Relaxed structures from a DFT study of Co at the coincidence interface of Ru(0001) with Ti-terminated TiN(111)

They can include metastable forms and reference structures, such as a clean host or a free molecule. Learned potentials proposed many of the starting structures, and made any amorphous part.

A periodic cell (CoN39Ru95Ti52, net moment 1.8 μB), relaxed in r2SCAN with the first 42 atoms held:
187
Lattice="10.8172 0 0 -5.4086 9.368 0 5.4086 -3.1227 22.3658" pbc="T T T"
N 11.245 -1.65 18.346
N 12.058 1.209 18.323
N 4.123 1.935 18.346
N 9.988 3.342 18.346
N 8.332 -2.351 18.398
N 14.12 -0.964 18.357
N 6.186 -0.238 18.398
N 9.146 0.509 18.357
N 7.038 2.648 18.37
N 2.091 4.081 18.357
N 4.997 4.837 18.37
N 7.913 5.509 18.37
N 0.021 6.216 18.398
Ti 4.906 -1.505 19.528
Ti 7.875 -0.608 19.528
Ti 10.822 0.037 19.503
Ti 2.873 0.724 19.503
Ti 5.772 1.468 19.542
Ti 11.661 2.865 19.503
Ti 6.649 4.332 19.535
Ti 9.567 5.004 19.542
Ti 1.758 5.74 19.528
Ti 4.608 6.523 19.542
Ti 12.869 -2.195 19.551
Ti 8.705 2.208 19.551
Ti 3.782 3.613 19.551
Ru 5.323 3.512 21.736
Ru 8.022 3.593 21.736
Ru 6.603 5.89 21.736
Ru 10.685 -1.152 21.754
Ru 13.416 -1.059 21.762
Ru 3.972 1.2 21.754
Ru 6.758 1.179 21.762
Ru 9.415 1.167 21.762
Ru 12.058 1.209 21.77
Ru 2.526 3.518 21.762
Ru 10.7 3.578 21.754
Ru 3.865 5.813 21.762
Ru 9.325 6.002 21.762
Ru 8.022 -1.197 21.864
Ru 5.342 -1.083 21.864
Ru 1.175 5.907 21.864
Ru 5.274 0.401 1.534
Ru 7.972 0.432 1.532
Ru 6.635 2.761 1.522
Ru -0.086 5.103 1.533
Ru 2.609 5.127 1.534
Ru 5.295 5.12 1.524
Ru 8.007 5.101 1.523
Ru -1.462 7.423 1.533
Ru 1.236 7.45 1.506
Ru 3.932 7.477 1.535
Ru 2.586 0.396 1.587
Ru 10.68 0.441 1.585
Ru 1.263 2.778 1.586
Ru 3.949 2.757 1.552
Ru 9.354 2.777 1.556
Ru 6.634 7.449 1.552
Ru 6.636 -0.368 3.648
Ru 5.296 1.97 3.648
Ru 7.987 1.984 3.645
Ru -1.466 4.334 3.647
Ru 3.945 4.326 3.648
Ru 6.642 4.322 3.648
Ru -2.823 6.659 3.647
Ru -0.111 6.664 3.648
Ru 2.583 6.672 3.649
Ru 1.224 -0.37 3.675
Ru 3.946 -0.382 3.657
Ru 9.324 -0.358 3.657
Ru -0.122 1.993 3.672
Ru 2.599 1.977 3.673
Ru 1.248 4.341 3.66
Ru 5.279 6.665 3.651
Ru 2.584 0.403 5.801
Ru 5.292 0.412 5.827
Ru 7.983 0.426 5.819
Ru 10.682 0.421 5.794
Ru 1.24 2.768 5.791
Ru 3.957 2.754 5.816
Ru 6.643 2.765 5.821
Ru 9.335 2.779 5.81
Ru -0.122 5.106 5.819
Ru 2.592 5.098 5.824
Ru 5.29 5.092 5.823
Ru 7.984 5.102 5.82
Ru -1.481 7.431 5.826
Ru 1.229 7.442 5.825
Ru 3.927 7.441 5.823
Ru 6.625 7.426 5.816
Ru 3.925 -0.38 7.922
Ru 6.642 -0.367 7.947
Ru 9.328 -0.358 7.922
Ru 12.014 -0.378 7.885
Ru 2.6 1.956 7.884
Ru 5.308 1.965 7.937
Ru 8.016 2.001 7.927
Ru 10.692 2.011 7.876
Ru 1.236 4.313 7.923
Ru 3.94 4.289 7.936
Ru 9.335 4.33 7.939
Ru 2.578 6.644 7.944
Ru 5.263 6.64 7.936
Ru -0.134 6.659 7.944
Ru 7.957 6.661 7.94
Ru 6.639 4.317 7.967
Ru 2.527 0.358 9.979
Ru 10.646 0.508 9.97
Ru 1.283 2.725 9.972
Co 9.407 2.825 10.005
Ru 5.269 0.335 10.075
Ru 8.006 0.449 10.079
Ru 3.957 2.642 10.071
Ru 6.691 2.754 10.092
Ru -0.07 5.119 10.08
Ru 2.577 5.061 10.085
Ru 5.261 5.055 10.096
Ru 7.968 5.122 10.107
Ru -1.499 7.438 10.078
Ru 1.215 7.425 10.063
Ru 3.862 7.478 10.071
Ru 6.521 7.469 10.074
Ti 5.02 -1.42 12.334
Ti 7.89 -0.739 12.321
Ti 10.842 -0.086 12.296
Ti 2.992 0.809 12.305
Ti 5.843 1.494 12.277
Ti 8.693 2.143 12.265
Ti 0.743 2.937 12.302
Ti 3.743 3.664 12.291
Ti 6.659 4.341 12.296
Ti 9.524 5.072 12.292
Ti 1.646 5.805 12.329
Ti 4.601 6.462 12.283
Ti 7.529 7.209 12.29
N 12.526 -0.459 13.436
N 10.382 1.657 13.419
N 2.467 2.456 13.435
N 9.569 -1.206 13.47
N 4.592 0.266 13.479
N 7.478 0.96 13.474
N 5.393 3.158 13.462
N 8.308 3.831 13.454
N 0.397 4.594 13.48
N 3.317 5.326 13.488
N 6.266 6.02 13.463
N -1.638 6.739 13.492
N 1.246 7.463 13.51
Ti 12.058 1.216 14.628
Ti 11.243 -1.669 14.67
Ti 3.332 -0.946 14.667
Ti 6.232 -0.225 14.678
Ti 9.151 0.495 14.655
Ti 4.154 1.946 14.672
Ti 7.059 2.648 14.669
Ti 9.973 3.366 14.661
Ti 2.073 4.103 14.666
Ti 4.989 4.835 14.677
Ti 7.918 5.527 14.673
Ti 0.007 6.253 14.683
Ti 2.913 6.992 14.682
N 12.904 -2.154 15.91
N 4.99 -1.431 15.935
N 7.898 -0.706 15.932
N 10.816 0.01 15.896
N 2.906 0.737 15.897
N 5.811 1.458 15.92
N 8.725 2.166 15.905
N 11.64 2.891 15.895
N 3.738 3.626 15.911
N 6.653 4.334 15.916
N 9.567 5.043 15.921
N 1.664 5.78 15.936
N 4.582 6.505 15.922
Ti 10.393 1.68 17.149
Ti 6.651 -1.912 17.198
Ti 9.565 -1.186 17.166
Ti 12.486 -0.467 17.151
Ti 4.566 0.249 17.168
Ti 7.472 0.971 17.16
Ti 2.483 2.42 17.151
Ti 5.388 3.14 17.156
Ti 8.316 3.833 17.156
Ti 0.413 4.569 17.168
Ti 3.33 5.304 17.162
Ti 6.251 6.025 17.156
Ti 9.151 6.724 17.163

A periodic cell (CoN39Ru95Ti52, net moment 1.5 μB), relaxed in r2SCAN with the first 42 atoms held:
187
Lattice="10.8172 0 0 -5.4086 9.368 0 5.4086 -3.1227 22.3658" pbc="T T T"
N 11.245 -1.65 18.346
N 12.058 1.209 18.323
N 4.123 1.935 18.346
N 9.988 3.342 18.346
N 8.332 -2.351 18.398
N 14.12 -0.964 18.357
N 6.186 -0.238 18.398
N 9.146 0.509 18.357
N 7.038 2.648 18.37
N 2.091 4.081 18.357
N 4.997 4.837 18.37
N 7.913 5.509 18.37
N 0.021 6.216 18.398
Ti 4.906 -1.505 19.528
Ti 7.875 -0.608 19.528
Ti 10.822 0.037 19.503
Ti 2.873 0.724 19.503
Ti 5.772 1.468 19.542
Ti 11.661 2.865 19.503
Ti 6.649 4.332 19.535
Ti 9.567 5.004 19.542
Ti 1.758 5.74 19.528
Ti 4.608 6.523 19.542
Ti 12.869 -2.195 19.551
Ti 8.705 2.208 19.551
Ti 3.782 3.613 19.551
Ru 5.323 3.512 21.736
Ru 8.022 3.593 21.736
Ru 6.603 5.89 21.736
Ru 10.685 -1.152 21.754
Ru 13.416 -1.059 21.762
Ru 3.972 1.2 21.754
Ru 6.758 1.179 21.762
Ru 9.415 1.167 21.762
Ru 12.058 1.209 21.77
Ru 2.526 3.518 21.762
Ru 10.7 3.578 21.754
Ru 3.865 5.813 21.762
Ru 9.325 6.002 21.762
Ru 8.022 -1.197 21.864
Ru 5.342 -1.083 21.864
Ru 1.175 5.907 21.864
Ru 5.279 0.407 1.534
Ru 7.976 0.437 1.533
Ru 6.639 2.767 1.523
Ru -0.082 5.108 1.534
Ru 2.613 5.132 1.533
Ru 5.298 5.126 1.523
Ru 8.011 5.106 1.524
Ru -1.458 7.429 1.539
Ru 1.24 7.455 1.506
Ru 3.936 7.483 1.54
Ru 2.588 0.4 1.587
Ru 10.685 0.445 1.588
Ru 1.266 2.782 1.591
Ru 3.952 2.763 1.551
Ru 9.358 2.783 1.552
Ru 6.637 7.455 1.553
Ru 6.645 -0.357 3.648
Ru 5.304 1.98 3.648
Ru 7.996 1.994 3.647
Ru -1.458 4.344 3.648
Ru 3.952 4.337 3.647
Ru 6.65 4.333 3.647
Ru -2.817 6.667 3.649
Ru 2.592 6.683 3.649
Ru 1.231 -0.36 3.683
Ru 3.953 -0.37 3.657
Ru 9.333 -0.346 3.658
Ru -0.116 2.002 3.675
Ru 2.608 1.985 3.675
Ru 1.254 4.35 3.657
Ru -0.103 6.674 3.651
Ru 5.288 6.674 3.652
Ru 2.584 0.412 5.796
Ru 5.304 0.428 5.823
Ru 7.997 0.44 5.824
Ru 10.705 0.428 5.796
Ru 1.249 2.781 5.794
Ru 3.969 2.771 5.813
Ru 6.656 2.779 5.819
Ru 9.346 2.794 5.814
Ru -0.112 5.123 5.82
Ru 2.605 5.116 5.818
Ru 5.301 5.108 5.823
Ru 7.994 5.118 5.823
Ru -1.471 7.448 5.825
Ru 1.241 7.457 5.822
Ru 3.941 7.454 5.826
Ru 6.636 7.456 5.813
Ru 3.935 -0.363 7.918
Co 12.02 -0.365 7.858
Ru 6.658 -0.348 7.943
Ru 9.361 -0.345 7.921
Ru 2.607 1.97 7.875
Ru 5.327 1.987 7.936
Ru 8.019 2.013 7.936
Ru 10.714 2.013 7.884
Ru 1.252 4.336 7.913
Ru 3.953 4.308 7.931
Ru 9.348 4.362 7.933
Ru -0.121 6.683 7.943
Ru 2.59 6.665 7.943
Ru 5.284 6.665 7.94
Ru 7.967 6.697 7.937
Ru 6.651 4.329 7.962
Ru 2.503 0.362 9.926
Ru 10.717 0.481 9.941
Ru 1.305 2.763 9.963
Ru 5.294 0.359 10.066
Ru 8.019 0.443 10.079
Ru 3.967 2.665 10.063
Ru 6.696 2.778 10.102
Ru 9.434 2.855 10.069
Ru -0.044 5.147 10.073
Ru 2.597 5.089 10.078
Ru 5.273 5.067 10.092
Ru 7.979 5.151 10.09
Ru -1.488 7.468 10.079
Ru 1.239 7.456 10.066
Ru 3.878 7.497 10.065
Ru 6.54 7.517 10.056
Ti 5.016 -1.432 12.328
Ti 7.883 -0.745 12.33
Ti 10.819 -0.094 12.294
Ti 2.987 0.798 12.269
Ti 5.84 1.487 12.279
Ti 8.691 2.139 12.288
Ti 0.726 2.924 12.303
Ti 3.732 3.656 12.288
Ti 6.65 4.328 12.297
Ti 9.517 5.05 12.282
Ti 1.637 5.796 12.331
Ti 4.593 6.453 12.277
Ti 7.52 7.191 12.278
N 12.516 -0.467 13.419
N 10.375 1.646 13.43
N 2.462 2.441 13.428
N 9.559 -1.216 13.473
N 4.583 0.257 13.468
N 7.46 0.944 13.488
N 5.385 3.151 13.461
N 8.301 3.824 13.463
N 0.389 4.581 13.478
N 3.31 5.318 13.486
N 6.258 6.013 13.458
N -1.646 6.727 13.484
N 1.24 7.452 13.512
Ti 12.059 1.205 14.623
Ti 11.235 -1.676 14.665
Ti 3.322 -0.953 14.656
Ti 6.22 -0.237 14.681
Ti 9.143 0.483 14.664
Ti 4.146 1.938 14.665
Ti 7.048 2.638 14.676
Ti 9.969 3.36 14.67
Ti 2.069 4.093 14.664
Ti 4.983 4.829 14.676
Ti 7.912 5.524 14.674
Ti -0.001 6.244 14.681
Ti 2.907 6.984 14.681
N 12.9 -2.158 15.907
N 4.983 -1.437 15.933
N 7.892 -0.712 15.934
N 10.814 0.006 15.894
N 2.903 0.731 15.892
N 5.804 1.452 15.921
N 8.72 2.161 15.909
N 11.639 2.885 15.895
N 3.734 3.62 15.908
N 6.649 4.331 15.915
N 9.563 5.04 15.921
N 1.659 5.774 15.935
N 4.578 6.5 15.921
Ti 12.484 -0.47 17.148
Ti 10.391 1.678 17.149
Ti 6.649 -1.914 17.199
Ti 9.563 -1.189 17.166
Ti 4.563 0.247 17.166
Ti 7.47 0.97 17.161
Ti 2.481 2.417 17.15
Ti 5.385 3.138 17.157
Ti 8.314 3.832 17.155
Ti 0.411 4.567 17.168
Ti 3.328 5.301 17.161
Ti 6.25 6.023 17.156
Ti 9.15 6.722 17.16

A slab (CoN39Ru95Ti52, net moment 10.4 μB), relaxed in r2SCAN with the first 42 atoms held:
187
Lattice="10.8172 0 0 -5.4086 9.368 0 0 0 33.02" pbc="T T F"
N 9.146 0.509 12.517
N 1.241 1.209 12.483
N 4.123 1.935 12.506
N 7.038 2.648 12.53
N -0.829 3.342 12.506
N 2.091 4.081 12.517
N 4.997 4.837 12.53
N -2.904 5.509 12.53
N 5.836 7.718 12.506
N -2.106 8.404 12.517
N 0.021 6.216 12.559
N 2.923 7.017 12.559
N 0.777 9.129 12.559
Ti 0.005 0.037 13.664
Ti 2.873 0.724 13.664
Ti 5.772 1.468 13.702
Ti 8.705 2.208 13.712
Ti 0.844 2.865 13.664
Ti 3.782 3.613 13.712
Ti 6.649 4.331 13.696
Ti -1.25 5.003 13.702
Ti 1.758 5.74 13.688
Ti 4.608 6.523 13.702
Ti -3.357 7.173 13.712
Ti -0.503 7.863 13.688
Ti 2.466 8.76 13.688
Ru 1.241 1.209 15.93
Ru 3.972 1.2 15.915
Ru 6.758 1.179 15.923
Ru 9.415 1.167 15.922
Ru 2.525 3.518 15.922
Ru 5.323 3.512 15.897
Ru -0.117 3.578 15.915
Ru 8.022 3.593 15.897
Ru 3.865 5.813 15.923
Ru 6.602 5.89 15.897
Ru -1.492 6.002 15.923
Ru 5.276 8.216 15.915
Ru -2.811 8.309 15.922
Ru 1.175 5.907 16.024
Ru 2.613 8.171 16.024
Ru -0.067 8.285 16.024
Ti 10.809 0.005 6.502
Ti 2.908 0.729 6.502
Ti 5.818 1.448 6.502
Ti 8.728 2.169 6.501
Ti 0.822 2.892 6.502
Ti 3.737 3.613 6.501
Ti 6.649 4.332 6.499
Ti -1.256 5.053 6.502
Ti 1.656 5.774 6.506
Ti 4.567 6.492 6.502
Ti -3.335 7.213 6.502
Ti -0.422 7.934 6.506
Ti 2.487 8.653 6.506
N 4.569 0.247 7.621
N 7.478 0.968 7.622
N -0.425 1.689 7.616
N 2.49 2.412 7.616
N 5.4 3.132 7.618
N 8.313 3.849 7.618
N 0.409 4.572 7.621
N 3.322 5.296 7.622
N 6.236 6.013 7.618
N -1.669 6.731 7.622
N 1.241 7.454 7.625
N 4.152 8.175 7.621
N -3.75 8.894 7.616
Ti 9.142 0.491 8.828
Ti 1.241 1.209 8.82
Ti 4.154 1.928 8.829
Ti 7.062 2.649 8.828
Ti -0.838 3.372 8.829
Ti 2.078 4.093 8.828
Ti 4.987 4.816 8.828
Ti -2.917 5.53 8.828
Ti -0.004 6.252 8.836
Ti 2.904 6.977 8.836
Ti 5.816 7.695 8.829
Ti -2.088 8.41 8.828
Ti 0.822 9.133 8.836
N 10.809 0.006 10.068
N 2.907 0.728 10.068
N 5.812 1.45 10.081
N 8.722 2.166 10.074
N 0.824 2.892 10.068
N 3.738 3.619 10.074
N 6.649 4.332 10.078
N -1.254 5.047 10.081
N 1.66 5.777 10.089
N 4.573 6.498 10.08
N -3.329 7.209 10.074
N -0.422 7.93 10.089
N 2.484 8.656 10.089
Ti 4.563 0.242 11.334
Ti 7.467 0.97 11.332
Ti -0.428 1.68 11.322
Ti 2.484 2.419 11.322
Ti 5.387 3.138 11.325
Ti 8.315 3.835 11.324
Ti 0.416 4.569 11.334
Ti 3.329 5.304 11.332
Ti 6.247 6.022 11.325
Ti -1.666 6.72 11.333
Ti 4.151 8.183 11.334
Ti -3.742 8.895 11.322
Ti 1.241 7.454 11.361
Ru -0.113 2.003 18.046
Ru 2.601 1.983 18.044
Ru 6.647 4.332 18.031
Ru -4.181 9.011 18.046
Ru 5.324 1.983 18.056
Ru 8.02 2.008 18.055
Ru 1.228 4.332 18.072
Ru 3.948 4.305 18.057
Ru -1.474 4.361 18.055
Ru 2.587 6.647 18.11
Ru -2.844 6.682 18.054
Ru -0.135 6.69 18.117
Ru 5.275 6.653 18.055
Ru -1.461 9.025 18.072
Ru 1.264 9.026 18.109
Ru 3.948 9.007 18.074
Ru 1.239 1.209 20.157
Ru 3.947 1.216 20.169
Ru 6.66 1.223 20.175
Ru 9.357 1.214 20.168
Ru 2.592 3.542 20.168
Ru 5.301 3.547 20.167
Ru -0.122 3.551 20.174
Ru 7.999 3.557 20.166
Ru -1.484 5.896 20.176
Ru 1.231 5.887 20.195
Ru 3.95 5.875 20.175
Ru 6.64 5.889 20.166
Ru -2.824 8.238 20.172
Ru -0.115 8.245 20.196
Ru 2.6 8.232 20.2
Ru 5.299 8.227 20.169
Ru -0.113 1.992 22.33
Ru 2.588 1.989 22.326
Ru 5.294 1.988 22.337
Ru 8.001 1.993 22.331
Ru -1.47 4.334 22.329
Ru 1.238 4.329 22.328
Ru 3.938 4.33 22.337
Ru 6.647 4.334 22.325
Ru -2.825 6.676 22.329
Ru -0.118 6.675 22.335
Ru 2.592 6.672 22.33
Ru 5.292 6.674 22.331
Ru -4.172 9.018 22.33
Ru -1.471 9.021 22.328
Ru 1.237 9.021 22.33
Ru 3.944 9.018 22.332
Ru -1.459 5.899 24.45
Ru 1.236 1.21 24.47
Ru 3.938 1.213 24.476
Ru 6.647 1.213 24.473
Ru 9.352 1.209 24.469
Ru 2.588 3.549 24.475
Ru 7.995 3.55 24.474
Ru -0.117 3.553 24.466
Ru 5.294 3.553 24.464
Ru 1.227 5.899 24.453
Ru 3.945 5.894 24.473
Ru 6.643 5.894 24.474
Ru -2.819 8.236 24.466
Ru -0.116 8.225 24.454
Ru 2.587 8.235 24.469
Ru 5.294 8.237 24.47
Ru -0.117 1.981 26.516
Ru 2.59 1.992 26.513
Ru 5.295 1.999 26.517
Ru 7.998 1.992 26.513
Ru -1.474 4.342 26.507
Ru 1.239 4.344 26.504
Ru 3.947 4.332 26.517
Ru 6.64 4.33 26.517
Ru -2.814 6.666 26.506
Co -0.118 6.675 26.48
Ru 2.583 6.665 26.504
Ru 5.296 6.674 26.513
Ru -4.179 9.02 26.516
Ru -1.456 9.017 26.505
Ru 1.229 9.018 26.504
Ru 3.95 9.022 26.515

A slab (CoN39Ru95Ti52, net moment 11.2 μB), relaxed in r2SCAN with the first 42 atoms held:
187
Lattice="10.8172 0 0 -5.4086 9.368 0 0 0 33.02" pbc="T T F"
N 9.146 0.509 12.517
N 1.241 1.209 12.483
N 4.123 1.935 12.506
N 7.038 2.648 12.53
N -0.829 3.342 12.506
N 2.091 4.081 12.517
N 4.997 4.837 12.53
N -2.904 5.509 12.53
N 5.836 7.718 12.506
N -2.106 8.404 12.517
N 0.021 6.216 12.559
N 2.923 7.017 12.559
N 0.777 9.129 12.559
Ti 0.005 0.037 13.664
Ti 2.873 0.724 13.664
Ti 5.772 1.468 13.702
Ti 8.705 2.208 13.712
Ti 0.844 2.865 13.664
Ti 3.782 3.613 13.712
Ti 6.649 4.331 13.696
Ti -1.25 5.003 13.702
Ti 1.758 5.74 13.688
Ti 4.608 6.523 13.702
Ti -3.357 7.173 13.712
Ti -0.503 7.863 13.688
Ti 2.466 8.76 13.688
Ru 1.241 1.209 15.93
Ru 3.972 1.2 15.915
Ru 6.758 1.179 15.923
Ru 9.415 1.167 15.922
Ru 2.525 3.518 15.922
Ru 5.323 3.512 15.897
Ru -0.117 3.578 15.915
Ru 8.022 3.593 15.897
Ru 3.865 5.813 15.923
Ru 6.602 5.89 15.897
Ru -1.492 6.002 15.923
Ru 5.276 8.216 15.915
Ru -2.811 8.309 15.922
Ru 1.175 5.907 16.024
Ru 2.613 8.171 16.024
Ru -0.067 8.285 16.024
Ti 10.809 0.005 6.503
Ti 2.908 0.73 6.503
Ti 5.818 1.448 6.502
Ti 8.728 2.169 6.502
Ti 0.822 2.892 6.503
Ti 3.737 3.613 6.501
Ti 6.649 4.332 6.499
Ti -1.256 5.054 6.502
Ti 1.656 5.774 6.507
Ti 4.568 6.492 6.502
Ti -3.335 7.213 6.502
Ti -0.422 7.935 6.507
Ti 2.487 8.654 6.507
N 4.569 0.247 7.622
N 7.478 0.968 7.622
N -0.425 1.689 7.617
N 2.49 2.412 7.616
N 5.4 3.132 7.618
N 8.313 3.849 7.618
N 0.409 4.572 7.621
N 3.322 5.296 7.622
N 6.236 6.013 7.618
N -1.669 6.731 7.622
N 1.241 7.454 7.625
N 4.152 8.175 7.621
N -3.75 8.894 7.616
Ti 9.142 0.491 8.828
Ti 1.241 1.209 8.821
Ti 4.154 1.928 8.829
Ti 7.062 2.649 8.828
Ti -0.838 3.372 8.829
Ti 2.078 4.093 8.828
Ti 4.987 4.816 8.828
Ti -2.917 5.53 8.828
Ti -0.004 6.252 8.836
Ti 2.905 6.978 8.836
Ti 5.816 7.695 8.829
Ti -2.088 8.41 8.828
Ti 0.822 9.133 8.836
N 10.809 0.006 10.068
N 2.907 0.728 10.068
N 5.812 1.45 10.081
N 8.722 2.166 10.074
N 0.824 2.892 10.068
N 3.738 3.619 10.074
N 6.649 4.332 10.078
N -1.254 5.047 10.081
N 1.66 5.777 10.089
N 4.573 6.498 10.081
N -3.329 7.209 10.074
N -0.422 7.93 10.089
N 2.484 8.656 10.089
Ti 4.563 0.242 11.334
Ti 7.468 0.97 11.332
Ti -0.428 1.68 11.323
Ti 2.484 2.419 11.322
Ti 5.387 3.137 11.324
Ti 8.314 3.835 11.324
Ti 0.417 4.57 11.334
Ti 3.329 5.304 11.332
Ti 6.247 6.022 11.325
Ti -1.666 6.72 11.332
Ti 4.151 8.183 11.334
Ti -3.742 8.895 11.323
Ti 1.241 7.454 11.361
Ru -0.113 2.003 18.043
Ru 2.601 1.983 18.044
Ru 6.647 4.332 18.03
Ru -4.181 9.011 18.045
Ru 5.325 1.984 18.055
Ru 8.019 2.008 18.055
Ru 1.228 4.333 18.075
Ru 3.947 4.306 18.06
Ru -1.474 4.361 18.06
Ru 2.586 6.646 18.113
Ru -2.844 6.682 18.055
Ru -0.134 6.689 18.112
Ru 5.274 6.652 18.056
Ru -1.461 9.025 18.072
Ru 1.264 9.025 18.114
Ru 3.948 9.007 18.072
Ru 1.238 1.209 20.156
Ru 3.947 1.216 20.167
Ru 6.659 1.221 20.176
Ru 9.357 1.214 20.166
Ru -0.12 3.55 20.169
Ru 2.59 3.542 20.168
Ru 5.301 3.547 20.167
Ru 7.999 3.557 20.167
Ru -1.484 5.898 20.176
Ru 1.23 5.887 20.206
Ru 3.949 5.877 20.176
Ru 6.641 5.889 20.164
Ru -2.824 8.238 20.166
Ru -0.117 8.243 20.196
Ru 2.602 8.23 20.197
Ru 5.299 8.227 20.168
Ru -0.112 1.99 22.328
Ru 2.588 1.987 22.328
Ru 5.294 1.99 22.329
Ru 8.002 1.992 22.329
Ru -1.467 4.335 22.33
Ru 1.236 4.338 22.323
Ru 3.939 4.329 22.331
Ru 6.645 4.333 22.318
Ru -2.824 6.679 22.332
Ru -0.109 6.669 22.326
Ru 2.58 6.667 22.328
Ru 5.293 6.676 22.332
Ru -4.174 9.019 22.328
Ru -1.472 9.019 22.329
Ru 1.238 9.018 22.33
Ru 3.946 9.018 22.33
Co 1.236 5.893 24.45
Ru 1.237 1.208 24.471
Ru 3.94 1.211 24.47
Ru 6.645 1.209 24.463
Ru 9.351 1.209 24.47
Ru -0.113 3.56 24.464
Ru 2.584 3.561 24.463
Ru 5.293 3.553 24.463
Ru 7.998 3.553 24.463
Ru -1.46 5.891 24.461
Ru 3.933 5.891 24.461
Ru 6.645 5.893 24.468
Ru -2.822 8.238 24.47
Ru -0.11 8.229 24.466
Ru 2.583 8.228 24.466
Ru 5.296 8.237 24.471
Ru -0.114 1.996 26.509
Ru 2.589 1.996 26.509
Ru 5.301 1.997 26.512
Ru 7.991 1.995 26.512
Ru -1.476 4.328 26.499
Ru 1.236 4.349 26.49
Ru 3.948 4.33 26.498
Ru 6.647 4.326 26.511
Ru -2.815 6.673 26.51
Ru -0.101 6.667 26.49
Ru 2.574 6.664 26.49
Ru 5.293 6.672 26.51
Ru -4.17 9.015 26.516
Ru -1.462 9.014 26.508
Ru 1.239 9.024 26.498
Ru 3.94 9.013 26.509
